Relaxed structures: Fm-3m Ca(100) on Fm-3m SrO(100)

8 cells of Ca(100) on 9 of SrO(100), with [010] along [011]; the film is strained by −1.7% and −1.7% in the plane and +1.9% along its normal. The learned potential PET-MAD placed the film on the substrate, for up to three pairs of terminations. DFT then relaxed up to 6 Å on each side of the interface, with the rest of the substrate held and the rest of the film rigid, and the same atoms of each slab alone.

The interface (Ca40O63Sr63), relaxed in r2SCAN+rVV10:
166
Lattice="10.9224 0 0 0 10.9224 0 0 0 43.2" pbc="T T F"
Sr 0 0 6.762
Sr 3.64 0 6.762
Sr 7.281 0 6.762
O 1.819 1.816 6.833
O 5.46 1.816 6.833
O 9.101 1.816 6.833
Sr 0 3.641 6.762
Sr 3.64 3.641 6.762
Sr 7.281 3.641 6.762
O 1.819 5.457 6.833
O 5.46 5.457 6.833
O 9.101 5.457 6.833
Sr 0 7.282 6.762
Sr 3.64 7.282 6.762
Sr 7.281 7.282 6.762
O 1.819 9.098 6.833
O 5.46 9.098 6.833
O 9.101 9.098 6.833
O 3.639 0.001 9.313
O 7.28 0.001 9.313
O 10.921 0.001 9.313
Sr 1.821 1.822 9.312
Sr 5.462 1.822 9.312
Sr 9.102 1.822 9.312
O 3.639 3.642 9.313
O 7.28 3.642 9.313
O 10.921 3.642 9.313
Sr 1.821 5.463 9.312
Sr 5.462 5.463 9.312
Sr 9.102 5.463 9.312
O 3.639 7.283 9.313
O 7.28 7.283 9.313
O 10.921 7.283 9.313
Sr 1.821 9.104 9.312
Sr 5.462 9.104 9.312
Sr 9.102 9.104 9.312
Sr 0 0 11.894
Sr 3.641 0 11.894
Sr 7.282 0 11.894
O 1.82 1.82 11.894
O 5.461 1.82 11.894
O 9.102 1.82 11.894
Sr 0 3.641 11.894
Sr 3.641 3.641 11.894
Sr 7.282 3.641 11.894
O 1.82 5.461 11.894
O 5.461 5.461 11.894
O 9.102 5.461 11.894
Sr 0 7.282 11.894
Sr 3.641 7.282 11.894
Sr 7.282 7.282 11.894
O 1.82 9.102 11.894
O 5.461 9.102 11.894
O 9.102 9.102 11.894
O 0 0 14.468
O 3.641 0 14.468
O 7.282 0 14.468
Sr 1.82 1.82 14.468
Sr 5.461 1.82 14.468
Sr 9.102 1.82 14.468
O 0 3.641 14.468
O 3.641 3.641 14.468
O 7.282 3.641 14.468
Sr 1.82 5.461 14.468
Sr 5.461 5.461 14.468
Sr 9.102 5.461 14.468
O 0 7.282 14.468
O 3.641 7.282 14.468
O 7.282 7.282 14.468
Sr 1.82 9.102 14.468
Sr 5.461 9.102 14.468
Sr 9.102 9.102 14.468
Sr 0 0 17.042
Sr 3.641 0 17.042
Sr 7.282 0 17.042
O 1.82 1.82 17.042
O 5.461 1.82 17.042
O 9.102 1.82 17.042
Sr 0 3.641 17.042
Sr 3.641 3.641 17.042
Sr 7.282 3.641 17.042
O 1.82 5.461 17.042
O 5.461 5.461 17.042
O 9.102 5.461 17.042
Sr 0 7.282 17.042
Sr 3.641 7.282 17.042
Sr 7.282 7.282 17.042
O 1.82 9.102 17.042
O 5.461 9.102 17.042
O 9.102 9.102 17.042
O 0.056 0.002 19.626
O 7.218 0.001 19.634
Sr 9.098 1.811 19.57
O 3.639 3.585 19.626
O 7.298 3.654 19.627
O 10.907 3.656 19.626
Sr 1.83 5.466 19.57
Sr 5.458 5.465 19.569
Sr 9.1 5.463 19.566
O 3.639 7.346 19.634
O 7.295 7.268 19.628
O 10.91 7.265 19.627
Sr 9.098 9.105 19.569
Sr 1.824 1.817 19.657
Sr 5.456 1.819 19.658
Sr 1.822 9.108 19.659
Sr 5.458 9.105 19.658
O 3.641 0 19.787
O 5.463 5.468 21.944
O 9.096 9.101 21.945
O 9.095 1.808 21.957
O 1.833 5.468 21.956
Sr 10.902 3.662 22.14
Sr 3.646 3.731 22.173
Sr 7.307 3.661 22.157
Sr 3.647 7.217 22.19
Sr 7.308 7.256 22.173
Sr 10.902 7.256 22.156
Sr 7.346 10.917 22.189
Sr 10.832 10.918 22.173
Sr 3.631 0.01 22.449
O 1.753 1.889 22.426
O 5.51 1.903 22.443
O 1.737 9.053 22.442
O 9.11 5.453 22.505
O 5.524 9.039 22.459
Ca 1.485 2.156 24.784
Ca 5.714 2.217 24.813
Ca 9.15 5.413 24.834
Ca 1.424 8.849 24.813
Ca 5.765 8.798 24.833
Ca 9.049 0.275 25.553
Ca 3.368 5.514 25.554
Ca 3.603 0.037 26.546
Ca 6.386 5.542 27.782
Ca 9.018 8.177 27.781
Ca 9.014 2.947 27.973
Ca 0.693 5.551 27.972
Ca 0.616 0.081 28.218
Ca 6.537 0.083 28.223
Ca 3.557 3.024 28.219
Ca 3.56 8.026 28.224
Ca 3.556 0.084 30.868
Ca 9.017 0.084 30.868
Ca 0.825 2.815 30.868
Ca 6.286 2.815 30.868
Ca 3.556 5.546 30.868
Ca 9.017 5.546 30.868
Ca 0.825 8.276 30.868
Ca 6.286 8.276 30.868
Ca 0.826 0.083 33.694
Ca 6.287 0.083 33.694
Ca 3.557 2.813 33.694
Ca 9.018 2.813 33.694
Ca 0.826 5.544 33.694
Ca 6.287 5.544 33.694
Ca 3.557 8.274 33.694
Ca 9.018 8.274 33.694
Ca 3.559 0.084 36.459
Ca 9.02 0.084 36.459
Ca 0.829 2.814 36.459
Ca 6.29 2.814 36.459
Ca 3.559 5.545 36.459
Ca 9.02 5.545 36.459
Ca 0.829 8.275 36.459
Ca 6.29 8.275 36.459

The strained slab of Fm-3m Ca(100) alone (Ca40), relaxed in r2SCAN+rVV10:
40
Lattice="10.9224 0 0 0 10.9224 0 0 0 25.6" pbc="T T F"
Ca 3.542 0.098 7.223
Ca 9.003 0.098 7.223
Ca 0.811 2.828 7.223
Ca 6.272 2.828 7.223
Ca 3.542 5.559 7.223
Ca 9.003 5.559 7.223
Ca 0.811 8.29 7.223
Ca 6.272 8.29 7.223
Ca 0.807 0.098 9.968
Ca 6.268 0.098 9.968
Ca 3.538 2.828 9.968
Ca 8.999 2.828 9.968
Ca 0.807 5.559 9.968
Ca 6.268 5.559 9.968
Ca 3.538 8.289 9.968
Ca 8.999 8.289 9.968
Ca 3.537 0.099 12.786
Ca 8.998 0.099 12.786
Ca 0.806 2.829 12.786
Ca 6.267 2.829 12.786
Ca 3.537 5.56 12.786
Ca 8.998 5.56 12.786
Ca 0.806 8.29 12.786
Ca 6.267 8.29 12.786
Ca 0.807 0.097 15.612
Ca 6.268 0.097 15.612
Ca 3.538 2.827 15.612
Ca 8.999 2.827 15.612
Ca 0.807 5.558 15.612
Ca 6.268 5.558 15.612
Ca 3.538 8.289 15.612
Ca 8.999 8.289 15.612
Ca 3.54 0.098 18.377
Ca 9.001 0.098 18.377
Ca 0.81 2.829 18.377
Ca 6.271 2.829 18.377
Ca 3.54 5.559 18.377
Ca 9.001 5.559 18.377
Ca 0.81 8.29 18.377
Ca 6.271 8.29 18.377
